Relaxed structures from a DFT study of interstitial F at the threading edge (a-type) dislocation in GaN (P63mc)

They can include metastable forms and reference structures, such as a clean host or a free molecule. Learned potentials proposed many of the starting structures, and made any amorphous part.

The defect in the perfect supercell (FGa336N336, net moment 0.9 μB), relaxed in r2SCAN:
673
Lattice="17.5099 -19.2996 0 20.6935 19.2996 0 0 0 10.3674" pbc="T T T"
Ga 19.155 -14.678 0.023
Ga 36.612 -0.976 0.023
Ga 33.375 4.622 0.024
N 17.516 -17.464 1.939
N 15.918 -14.7 1.94
N 14.32 -11.944 1.939
N 17.517 -11.944 1.939
N 12.732 -9.188 1.948
N 15.919 -9.189 1.947
N 19.105 -9.188 1.948
N 22.29 -9.187 1.95
N 7.958 -6.432 1.95
N 11.142 -6.432 1.949
N 14.327 -6.433 1.949
N 17.511 -6.433 1.949
N 20.695 -6.432 1.95
N 23.879 -6.432 1.95
N 27.061 -6.433 1.95
N 30.244 -6.434 1.95
N 6.369 -3.676 1.949
N 9.552 -3.676 1.949
N 12.736 -3.676 1.949
N 15.919 -3.676 1.95
N 19.102 -3.676 1.95
N 22.285 -3.676 1.95
N 25.468 -3.676 1.95
N 28.651 -3.677 1.949
N 31.834 -3.679 1.948
N 1.594 -0.926 1.939
N 4.779 -0.92 1.946
N 7.963 -0.919 1.949
N 11.145 -0.919 1.949
N 14.328 -0.919 1.95
N 17.51 -0.919 1.95
N 20.693 -0.919 1.95
N 23.875 -0.919 1.95
N 27.058 -0.919 1.949
N 30.241 -0.92 1.947
N 33.426 -0.926 1.939
N 3.194 1.841 1.939
N 6.375 1.839 1.948
N 9.556 1.838 1.949
N 12.738 1.838 1.95
N 25.464 1.838 1.95
N 28.646 1.839 1.948
N 31.826 1.841 1.939
N 35.014 1.835 1.939
N 7.968 4.596 1.95
N 11.148 4.595 1.95
N 25.469 12.866 1.95
N 23.879 15.62 1.948
N 19.13 -14.69 1.972
N 22.299 -14.702 1.95
N 11.134 -11.94 1.95
N 20.703 -11.94 1.95
N 23.884 -11.945 1.95
N 9.547 -9.187 1.95
N 25.472 -9.189 1.95
N 36.612 -0.948 1.971
N 15.919 1.838 1.95
N 19.101 1.838 1.95
N 22.283 1.838 1.95
N 14.329 4.595 1.95
N 17.51 4.595 1.95
N 20.691 4.595 1.95
N 23.873 4.596 1.95
N 27.053 4.596 1.95
N 30.231 4.598 1.95
N 33.4 4.61 1.972
N 9.555 7.353 1.95
N 12.737 7.352 1.95
N 15.919 7.352 1.95
N 19.101 7.352 1.95
N 22.283 7.352 1.95
N 25.465 7.353 1.95
N 28.646 7.355 1.951
N 11.145 10.109 1.95
N 14.327 10.108 1.95
N 17.51 10.108 1.95
N 20.693 10.108 1.951
N 23.876 10.108 1.95
N 27.058 10.11 1.95
N 15.917 12.862 1.95
N 19.101 12.863 1.951
N 22.286 12.862 1.95
N 17.507 15.614 1.95
N 20.697 15.614 1.95
Ga 14.318 -15.618 2.564
Ga 17.519 -15.618 2.564
Ga 20.707 -15.623 2.595
Ga 12.728 -12.858 2.595
Ga 15.918 -12.862 2.568
Ga 19.109 -12.858 2.595
Ga 22.291 -12.865 2.589
Ga 11.139 -10.106 2.589
Ga 14.326 -10.11 2.583
Ga 17.512 -10.11 2.583
Ga 20.698 -10.106 2.589
Ga 23.88 -10.108 2.589
Ga 27.063 -10.109 2.589
Ga 9.55 -7.35 2.589
Ga 12.734 -7.352 2.587
Ga 15.919 -7.353 2.587
Ga 19.103 -7.352 2.587
Ga 22.287 -7.35 2.589
Ga 25.47 -7.352 2.589
Ga 28.652 -7.352 2.589
Ga 4.777 -4.595 2.588
Ga 7.96 -4.594 2.588
Ga 11.144 -4.595 2.588
Ga 14.327 -4.595 2.588
Ga 17.51 -4.596 2.588
Ga 20.694 -4.595 2.588
Ga 23.877 -4.594 2.589
Ga 27.06 -4.595 2.588
Ga 30.243 -4.595 2.588
Ga 3.185 -1.837 2.583
Ga 6.369 -1.837 2.587
Ga 9.553 -1.838 2.588
Ga 12.736 -1.838 2.588
Ga 15.919 -1.839 2.588
Ga 19.102 -1.838 2.588
Ga 22.285 -1.838 2.588
Ga 25.468 -1.838 2.588
Ga 28.651 -1.837 2.587
Ga 31.834 -1.837 2.584
Ga 35.013 -1.845 2.595
Ga 1.599 0.918 2.568
Ga 4.779 0.921 2.583
Ga 7.963 0.919 2.587
Ga 11.146 0.919 2.588
Ga 14.328 0.918 2.589
Ga 17.51 0.919 2.589
Ga 20.692 0.919 2.589
Ga 23.875 0.919 2.589
Ga 27.057 0.919 2.588
Ga 30.241 0.92 2.584
Ga 33.421 0.918 2.568
Ga 36.612 0.914 2.565
Ga 6.375 3.677 2.589
Ga 9.556 3.676 2.589
Ga 12.737 3.676 2.589
Ga 15.919 3.676 2.589
Ga 19.101 3.676 2.589
Ga 22.283 3.676 2.589
Ga 25.464 3.676 2.589
Ga 28.645 3.677 2.589
Ga 31.823 3.676 2.595
Ga 7.963 6.434 2.589
Ga 11.145 6.433 2.589
Ga 14.328 6.433 2.589
Ga 17.51 6.433 2.589
Ga 20.692 6.433 2.589
Ga 23.875 6.433 2.589
Ga 27.057 6.433 2.589
Ga 30.24 6.434 2.589
Ga 12.735 9.19 2.589
Ga 15.918 9.19 2.589
Ga 19.101 9.19 2.589
Ga 22.285 9.19 2.589
Ga 25.468 9.19 2.589
Ga 28.65 9.191 2.589
Ga 14.325 11.946 2.589
Ga 17.509 11.946 2.589
Ga 20.694 11.946 2.59
Ga 23.878 11.946 2.589
Ga 27.061 11.948 2.589
Ga 15.915 14.702 2.589
Ga 19.102 14.703 2.59
Ga 22.288 14.702 2.589
Ga 20.7 17.455 2.595
N 14.321 -15.621 4.515
N 17.515 -15.621 4.515
N 20.703 -15.625 4.544
N 12.732 -12.86 4.545
N 19.105 -12.86 4.544
N 22.29 -12.866 4.542
N 15.918 -12.843 4.512
N 11.14 -10.107 4.542
N 14.325 -10.103 4.537
N 17.513 -10.103 4.537
N 20.697 -10.107 4.542
N 23.88 -10.109 4.542
N 27.063 -10.109 4.542
N 9.551 -7.351 4.542
N 15.919 -7.35 4.54
N 22.287 -7.351 4.542
N 25.47 -7.352 4.542
N 28.652 -7.353 4.542
N 12.734 -7.35 4.54
N 19.104 -7.35 4.54
N 4.779 -4.597 4.541
N 7.961 -4.595 4.541
N 11.144 -4.595 4.541
N 14.327 -4.595 4.541
N 17.511 -4.595 4.541
N 20.694 -4.594 4.541
N 23.877 -4.595 4.542
N 27.059 -4.596 4.541
N 30.241 -4.598 4.541
N 3.191 -1.843 4.537
N 6.372 -1.84 4.54
N 9.554 -1.839 4.541
N 12.737 -1.839 4.541
N 15.919 -1.839 4.542
N 19.102 -1.838 4.542
N 22.284 -1.838 4.542
N 25.466 -1.839 4.541
N 28.648 -1.84 4.54
N 31.829 -1.843 4.537
N 35.014 -1.842 4.544
N 1.615 0.908 4.512
N 4.786 0.917 4.536
N 7.966 0.918 4.54
N 11.147 0.918 4.541
N 14.329 0.918 4.542
N 17.51 0.918 4.542
N 20.692 0.918 4.542
N 23.873 0.918 4.542
N 27.054 0.918 4.54
N 30.234 0.917 4.537
N 33.405 0.908 4.512
N 36.612 0.915 4.515
N 6.374 3.676 4.542
N 9.556 3.676 4.542
N 12.738 3.675 4.542
N 15.919 3.675 4.542
N 19.101 3.675 4.542
N 22.283 3.676 4.542
N 25.464 3.676 4.542
N 28.646 3.676 4.542
N 31.827 3.674 4.545
N 7.963 6.433 4.542
N 11.145 6.433 4.542
N 14.328 6.433 4.542
N 17.51 6.433 4.542
N 20.692 6.433 4.542
N 23.875 6.433 4.542
N 27.057 6.434 4.542
N 30.241 6.434 4.542
N 12.735 9.189 4.542
N 15.918 9.19 4.542
N 19.101 9.19 4.542
N 22.284 9.19 4.542
N 25.468 9.19 4.542
N 28.651 9.191 4.542
N 14.325 11.946 4.542
N 17.51 11.946 4.542
N 20.693 11.946 4.543
N 23.878 11.946 4.542
N 27.061 11.947 4.542
N 15.916 14.702 4.542
N 19.102 14.703 4.543
N 22.287 14.702 4.542
N 20.699 17.458 4.544
Ga 17.525 -17.47 5.145
Ga 15.918 -14.692 5.144
Ga 35.005 1.829 5.145
Ga 19.1 -14.709 5.176
Ga 22.29 -14.705 5.183
Ga 11.14 -11.948 5.183
Ga 14.327 -11.945 5.176
Ga 17.51 -11.946 5.176
Ga 20.697 -11.948 5.183
Ga 23.88 -11.948 5.181
Ga 9.549 -9.19 5.181
Ga 12.733 -9.189 5.179
Ga 15.919 -9.191 5.177
Ga 19.104 -9.19 5.179
Ga 22.288 -9.19 5.181
Ga 25.471 -9.19 5.181
Ga 7.959 -6.433 5.18
Ga 11.142 -6.433 5.18
Ga 14.327 -6.433 5.179
Ga 17.511 -6.433 5.179
Ga 20.695 -6.433 5.18
Ga 23.878 -6.433 5.18
Ga 27.061 -6.433 5.18
Ga 30.244 -6.434 5.18
Ga 6.369 -3.676 5.179
Ga 9.552 -3.676 5.18
Ga 12.736 -3.676 5.18
Ga 15.919 -3.677 5.18
Ga 19.102 -3.677 5.18
Ga 22.285 -3.676 5.18
Ga 25.468 -3.676 5.18
Ga 28.651 -3.676 5.179
Ga 31.834 -3.677 5.179
Ga 1.597 -0.92 5.176
Ga 4.779 -0.919 5.177
Ga 7.962 -0.919 5.179
Ga 11.145 -0.919 5.18
Ga 14.328 -0.92 5.18
Ga 17.51 -0.92 5.18
Ga 20.693 -0.919 5.18
Ga 23.876 -0.919 5.18
Ga 27.058 -0.919 5.179
Ga 30.241 -0.919 5.177
Ga 33.422 -0.92 5.176
Ga 36.612 -0.914 5.176
Ga 3.189 1.834 5.176
Ga 6.373 1.837 5.178
Ga 9.555 1.838 5.18
Ga 12.737 1.838 5.18
Ga 15.919 1.838 5.181
Ga 19.101 1.838 5.181
Ga 22.283 1.838 5.181
Ga 25.465 1.838 5.18
Ga 28.648 1.838 5.179
Ga 31.831 1.834 5.176
Ga 7.964 4.595 5.18
Ga 11.146 4.595 5.181
Ga 14.328 4.595 5.181
Ga 17.51 4.595 5.181
Ga 20.692 4.595 5.181
Ga 23.874 4.595 5.181
Ga 27.057 4.595 5.181
Ga 30.24 4.594 5.183
Ga 33.431 4.591 5.177
Ga 9.553 7.352 5.181
Ga 12.736 7.352 5.181
Ga 15.919 7.352 5.181
Ga 19.101 7.352 5.181
Ga 22.284 7.352 5.181
Ga 25.467 7.352 5.181
Ga 28.65 7.352 5.181
Ga 11.144 10.109 5.181
Ga 14.327 10.108 5.181
Ga 17.51 10.109 5.181
Ga 20.693 10.109 5.181
Ga 23.876 10.109 5.181
Ga 27.059 10.109 5.181
Ga 15.917 12.865 5.181
Ga 19.102 12.867 5.181
Ga 22.286 12.865 5.181
Ga 25.469 12.866 5.18
Ga 17.509 15.623 5.183
Ga 20.695 15.623 5.183
Ga 23.879 15.622 5.179
N 17.582 -17.504 7.058
N 19.113 -14.7 7.126
N 22.296 -14.702 7.134
N 15.918 -14.622 7.057
N 11.135 -11.943 7.134
N 14.315 -11.928 7.128
N 17.522 -11.928 7.128
N 20.702 -11.943 7.134
N 23.883 -11.945 7.134
N 9.547 -9.188 7.133
N 12.73 -9.183 7.132
N 15.919 -9.185 7.13
N 19.108 -9.183 7.132
N 22.29 -9.187 7.133
N 25.472 -9.189 7.134
N 7.959 -6.433 7.133
N 11.141 -6.431 7.133
N 14.326 -6.431 7.133
N 17.511 -6.431 7.133
N 20.696 -6.43 7.133
N 23.879 -6.432 7.133
N 27.061 -6.434 7.133
N 30.243 -6.436 7.133
N 6.37 -3.678 7.132
N 9.553 -3.676 7.133
N 12.736 -3.676 7.133
N 15.919 -3.676 7.133
N 19.102 -3.676 7.133
N 22.285 -3.675 7.133
N 25.468 -3.676 7.133
N 28.65 -3.678 7.133
N 31.831 -3.684 7.132
N 1.605 -0.938 7.128
N 4.783 -0.922 7.13
N 7.964 -0.92 7.132
N 11.146 -0.919 7.133
N 14.328 -0.919 7.133
N 17.51 -0.919 7.133
N 20.693 -0.919 7.134
N 23.875 -0.919 7.133
N 27.056 -0.92 7.133
N 30.237 -0.922 7.13
N 33.415 -0.938 7.128
N 36.612 -0.929 7.126
N 3.21 1.837 7.128
N 6.38 1.838 7.131
N 9.558 1.838 7.133
N 12.738 1.838 7.133
N 15.919 1.838 7.134
N 19.101 1.838 7.134
N 22.282 1.838 7.134
N 25.462 1.838 7.133
N 28.64 1.838 7.132
N 31.81 1.837 7.128
N 34.948 1.796 7.058
N 7.967 4.596 7.133
N 11.148 4.596 7.133
N 14.329 4.595 7.134
N 17.51 4.595 7.134
N 20.691 4.595 7.134
N 23.873 4.596 7.134
N 27.053 4.596 7.133
N 30.234 4.598 7.134
N 33.417 4.599 7.126
N 9.555 7.353 7.134
N 12.737 7.352 7.134
N 15.919 7.352 7.134
N 19.101 7.352 7.134
N 22.283 7.352 7.134
N 25.465 7.353 7.134
N 28.647 7.354 7.134
N 11.144 10.109 7.134
N 14.327 10.108 7.134
N 17.51 10.108 7.134
N 20.693 10.108 7.134
N 23.876 10.108 7.134
N 27.059 10.109 7.134
N 15.917 12.863 7.133
N 19.101 12.864 7.134
N 22.286 12.863 7.134
N 25.47 12.864 7.133
N 17.508 15.617 7.134
N 20.695 15.617 7.134
N 23.882 15.616 7.132
Ga 14.341 -15.631 7.77
Ga 17.495 -15.631 7.771
Ga 20.696 -15.621 7.769
Ga 12.732 -12.868 7.769
Ga 19.105 -12.868 7.769
Ga 22.29 -12.866 7.773
Ga 15.918 -12.845 7.751
Ga 11.14 -10.107 7.771
Ga 14.323 -10.101 7.77
Ga 17.515 -10.101 7.77
Ga 20.697 -10.107 7.771
Ga 23.88 -10.109 7.772
Ga 27.062 -10.109 7.772
Ga 9.55 -7.351 7.772
Ga 15.919 -7.35 7.771
Ga 22.287 -7.351 7.772
Ga 25.47 -7.352 7.772
Ga 28.652 -7.353 7.772
Ga 12.733 -7.349 7.771
Ga 19.104 -7.349 7.772
Ga 4.779 -4.597 7.772
Ga 7.961 -4.595 7.772
Ga 11.143 -4.594 7.772
Ga 14.327 -4.594 7.772
Ga 17.511 -4.594 7.772
Ga 20.694 -4.594 7.772
Ga 23.877 -4.594 7.772
Ga 27.059 -4.595 7.772
Ga 30.241 -4.598 7.772
Ga 3.192 -1.844 7.77
Ga 6.372 -1.838 7.771
Ga 9.554 -1.838 7.772
Ga 12.736 -1.838 7.772
Ga 15.919 -1.838 7.772
Ga 19.102 -1.838 7.772
Ga 22.284 -1.838 7.772
Ga 25.466 -1.838 7.772
Ga 28.648 -1.839 7.771
Ga 31.828 -1.844 7.77
Ga 35.021 -1.836 7.769
Ga 1.612 0.911 7.75
Ga 4.788 0.919 7.77
Ga 7.966 0.919 7.771
Ga 11.147 0.919 7.772
Ga 14.328 0.919 7.772
Ga 17.51 0.919 7.772
Ga 20.692 0.919 7.772
Ga 23.874 0.919 7.772
Ga 27.054 0.919 7.772
Ga 30.232 0.919 7.77
Ga 33.408 0.911 7.75
Ga 36.611 0.94 7.769
Ga 6.374 3.676 7.771
Ga 9.556 3.676 7.772
Ga 12.737 3.676 7.772
Ga 15.919 3.676 7.772
Ga 19.101 3.676 7.773
Ga 22.283 3.676 7.773
Ga 25.464 3.676 7.772
Ga 28.646 3.676 7.771
Ga 31.834 3.678 7.769
Ga 7.963 6.433 7.772
Ga 11.145 6.433 7.772
Ga 14.328 6.433 7.773
Ga 17.51 6.433 7.773
Ga 20.692 6.433 7.773
Ga 23.875 6.433 7.773
Ga 27.057 6.433 7.772
Ga 30.241 6.434 7.773
Ga 12.735 9.19 7.772
Ga 15.918 9.19 7.773
Ga 19.101 9.19 7.773
Ga 22.284 9.19 7.773
Ga 25.468 9.19 7.773
Ga 28.651 9.191 7.772
Ga 14.325 11.946 7.772
Ga 17.509 11.947 7.773
Ga 20.694 11.947 7.773
Ga 23.878 11.946 7.772
Ga 27.061 11.947 7.772
Ga 15.916 14.703 7.771
Ga 19.102 14.704 7.773
Ga 22.288 14.703 7.771
Ga 20.693 17.464 7.769
F 15.918 -16.54 8.537
N 20.726 -15.618 9.723
N 15.919 -12.861 9.711
N 22.296 -12.862 9.726
N 12.714 -12.845 9.723
N 19.123 -12.845 9.723
N 11.136 -10.098 9.724
N 14.325 -10.105 9.723
N 17.513 -10.105 9.723
N 20.701 -10.098 9.724
N 23.882 -10.106 9.726
N 27.063 -10.109 9.726
N 15.919 -7.351 9.724
N 25.47 -7.351 9.725
N 28.652 -7.353 9.725
N 9.549 -7.348 9.725
N 12.734 -7.35 9.725
N 19.103 -7.349 9.725
N 22.288 -7.348 9.725
N 4.779 -4.597 9.725
N 7.961 -4.594 9.725
N 11.144 -4.594 9.725
N 14.327 -4.595 9.725
N 17.511 -4.595 9.725
N 20.694 -4.594 9.725
N 23.877 -4.594 9.725
N 27.059 -4.595 9.725
N 30.241 -4.597 9.725
N 35.01 -1.864 9.723
N 3.189 -1.842 9.723
N 6.372 -1.839 9.724
N 9.554 -1.839 9.725
N 12.737 -1.839 9.725
N 15.919 -1.839 9.725
N 19.101 -1.838 9.725
N 22.284 -1.838 9.725
N 25.466 -1.838 9.725
N 28.648 -1.839 9.724
N 31.83 -1.842 9.723
N 1.599 0.917 9.711
N 4.785 0.918 9.722
N 7.966 0.918 9.724
N 11.147 0.918 9.725
N 14.329 0.918 9.725
N 17.51 0.918 9.726
N 20.692 0.918 9.726
N 23.873 0.918 9.725
N 27.054 0.918 9.725
N 30.235 0.918 9.723
N 33.421 0.917 9.711
N 6.384 3.676 9.724
N 9.559 3.675 9.725
N 12.739 3.675 9.725
N 15.919 3.675 9.726
N 19.101 3.675 9.726
N 22.281 3.675 9.726
N 25.461 3.675 9.725
N 28.636 3.676 9.724
N 31.804 3.682 9.723
N 7.966 6.434 9.725
N 11.146 6.433 9.726
N 14.328 6.432 9.726
N 17.51 6.432 9.726
N 20.692 6.432 9.726
N 23.874 6.433 9.726
N 27.055 6.434 9.726
N 30.234 6.438 9.727
N 12.735 9.189 9.726
N 15.918 9.188 9.726
N 19.101 9.189 9.726
N 22.285 9.189 9.726
N 25.467 9.19 9.726
N 28.649 9.193 9.726
N 14.324 11.943 9.725
N 17.509 11.944 9.726
N 20.694 11.944 9.726
N 23.879 11.944 9.725
N 27.061 11.948 9.726
N 15.911 14.694 9.724
N 19.102 14.696 9.727
N 22.293 14.694 9.724
N 20.703 17.435 9.723
N 14.229 -15.567 9.784
N 17.607 -15.567 9.784
N 36.612 0.81 9.783
Ga 17.501 -17.457 10.344
Ga 15.918 -14.719 10.344
Ga 35.029 1.843 10.344
Ga 22.305 -14.703 10.363
Ga 14.322 -11.953 10.353
Ga 17.515 -11.953 10.353
Ga 11.131 -11.936 10.364
Ga 20.706 -11.936 10.363
Ga 23.885 -11.945 10.365
Ga 9.546 -9.186 10.364
Ga 12.733 -9.19 10.363
Ga 15.919 -9.192 10.361
Ga 19.105 -9.19 10.363
Ga 22.291 -9.185 10.364
Ga 25.472 -9.189 10.364
Ga 7.958 -6.431 10.364
Ga 11.142 -6.432 10.364
Ga 14.327 -6.434 10.363
Ga 17.511 -6.434 10.363
Ga 20.695 -6.432 10.364
Ga 23.879 -6.431 10.364
Ga 27.061 -6.433 10.364
Ga 30.244 -6.434 10.364
Ga 6.368 -3.675 10.363
Ga 9.552 -3.676 10.364
Ga 12.736 -3.676 10.364
Ga 15.919 -3.677 10.364
Ga 19.102 -3.676 10.364
Ga 22.285 -3.676 10.364
Ga 25.469 -3.675 10.364
Ga 28.651 -3.676 10.363
Ga 31.834 -3.678 10.363
Ga 1.589 -0.92 10.353
Ga 4.777 -0.918 10.361
Ga 7.962 -0.919 10.363
Ga 11.145 -0.92 10.364
Ga 14.328 -0.92 10.364
Ga 17.51 -0.92 10.364
Ga 20.693 -0.919 10.364
Ga 23.876 -0.919 10.364
Ga 27.059 -0.919 10.363
Ga 30.242 -0.919 10.361
Ga 33.431 -0.92 10.353
Ga 3.186 1.842 10.353
Ga 6.373 1.838 10.362
Ga 9.555 1.838 10.364
Ga 12.737 1.837 10.364
Ga 15.919 1.837 10.364
Ga 19.101 1.837 10.364
Ga 22.283 1.838 10.364
Ga 25.465 1.838 10.364
Ga 28.647 1.838 10.363
Ga 31.834 1.842 10.353
Ga 7.969 4.595 10.364
Ga 11.148 4.595 10.364
Ga 14.329 4.594 10.364
Ga 17.51 4.595 10.365
Ga 20.692 4.595 10.365
Ga 23.872 4.595 10.365
Ga 27.051 4.595 10.364
Ga 30.225 4.596 10.364
Ga 9.555 7.353 10.364
Ga 12.736 7.351 10.364
Ga 15.919 7.351 10.365
Ga 19.101 7.351 10.365
Ga 22.283 7.351 10.365
Ga 25.465 7.352 10.365
Ga 28.646 7.354 10.365
Ga 11.144 10.109 10.364
Ga 14.326 10.107 10.365
Ga 17.509 10.107 10.365
Ga 20.693 10.107 10.365
Ga 23.876 10.107 10.365
Ga 27.058 10.11 10.365
Ga 15.915 12.861 10.364
Ga 19.101 12.861 10.365
Ga 22.288 12.861 10.365
Ga 25.469 12.866 10.364
Ga 17.503 15.609 10.364
Ga 20.7 15.609 10.364
Ga 23.879 15.622 10.363
